Relaxed structures: BaTiO3/Ba0.5Pb0.5Sn0.25Ti0.75O3 on Ba0.5Pb0.5Sn0.25Ti0.75O3(001)

Each layer is strained to the substrate's lattice, and an alloy is one ordered cell. In a superlattice, the layers' middles were held while the interfaces relaxed.

A superlattice of the two layers (Ba18O72Pb6Sn3Ti21), relaxed in r2SCAN:
120
Lattice="5.655 0 0 0 5.655 0 0.001 0.0007 47.9521" pbc="T T T"
Sn 5.653 0 0.021
O 1.471 1.442 0.006
O 4.222 1.457 0.031
Ti 2.783 2.827 0.006
O 1.471 4.212 0.006
O 4.222 4.198 0.031
Ba 2.789 0 2.029
O 2.922 2.828 2.047
O 0.013 0 2.073
Pb 5.378 2.827 2.08
Ti 5.558 0 4.012
O 1.463 1.421 4.023
O 4.312 1.416 4.007
Ti 2.647 2.828 4.012
O 1.463 4.235 4.023
O 4.312 4.239 4.007
Ba 2.786 0 5.995
O 5.646 0 5.952
O 2.936 2.828 5.985
Pb 5.427 2.828 5.956
Sn 0 0 8.005
O 1.447 1.452 8.005
O 4.209 1.452 8.004
Ti 2.828 2.828 8.005
O 1.447 4.203 8.005
O 4.209 4.203 8.004
Ba 2.829 0 10.027
O 2.826 2.828 10.032
O 0.001 0 10.067
Pb 0.006 2.828 10.074
Ti 0.001 0 12.007
O 1.402 1.427 12.007
O 4.254 1.426 12.007
Ti 2.828 2.828 12.007
O 1.402 4.229 12.007
O 4.254 4.229 12.007
O 0 0 13.947
Pb 5.65 2.828 13.94
Ba 2.827 0 13.987
O 2.831 2.828 13.982
Sn 0.005 0.001 16.021
O 4.188 1.443 15.994
O 1.433 1.461 16.013
Ti 2.871 2.828 15.986
O 1.433 4.195 16.013
O 4.188 4.213 15.994
Ba 2.87 0.001 18.041
O 5.648 0.001 18.08
Pb 0.279 2.828 18.075
O 2.73 2.828 18.052
Ti 0.1 0.001 20.044
O 1.345 1.414 20.03
O 4.195 1.422 20.041
Ti 3.002 2.828 20.021
O 1.345 4.243 20.03
O 4.195 4.234 20.041
O 0.016 0.001 22.012
Ba 2.846 0.001 22.021
Pb 0.149 2.828 21.994
O 2.773 2.828 22.006
Ti 5.566 0.001 23.992
O 1.46 1.435 23.993
O 4.29 1.398 23.987
Ti 2.754 2.828 23.989
O 1.46 4.222 23.993
O 4.29 4.258 23.987
Ba 2.831 0.001 25.994
O 5.65 0.001 25.992
Ba 0.007 2.828 25.979
O 2.83 2.828 25.99
Ti 0.107 0.001 27.99
O 1.359 1.393 27.991
O 4.186 1.436 27.993
Ti 2.936 2.828 27.991
O 4.186 4.221 27.993
O 1.359 4.264 27.991
Ba 2.846 0.001 30.001
O 5.642 0.001 29.997
Ba 0.019 2.828 30
O 2.814 2.828 29.997
Ti 0.001 0.001 31.989
O 1.415 1.415 31.989
O 4.242 1.414 31.989
Ti 2.829 2.828 31.989
O 1.415 4.242 31.989
O 4.242 4.242 31.989
O 0.001 0.001 33.985
Ba 2.829 0.001 33.985
Ba 0.001 2.828 33.985
O 2.828 2.828 33.985
Ti 0.001 0.001 35.98
O 1.415 1.415 35.98
O 4.242 1.414 35.98
Ti 2.829 2.828 35.98
O 1.415 4.242 35.98
O 4.242 4.242 35.98
O 0.001 0.001 37.975
Ba 2.829 0.001 37.975
Ba 0.001 2.828 37.975
O 2.829 2.828 37.975
Ti 0.1 0.001 39.957
O 1.359 1.394 39.965
O 4.189 1.432 39.966
Ti 2.929 2.828 39.973
O 4.189 4.224 39.966
O 1.359 4.263 39.965
O 2.826 2.828 41.95
O 0.001 0.001 41.959
Ba 2.826 0.001 41.952
Ba 0 2.828 41.954
Ti 5.552 0.001 43.928
O 1.47 1.436 43.945
O 4.293 1.396 43.942
O 1.47 4.22 43.945
O 4.293 4.26 43.942
Ti 2.724 2.828 43.957
O 0.024 0.001 45.899
Ba 2.818 0.001 45.928
O 2.845 2.828 45.945
Ba 5.625 2.828 45.945
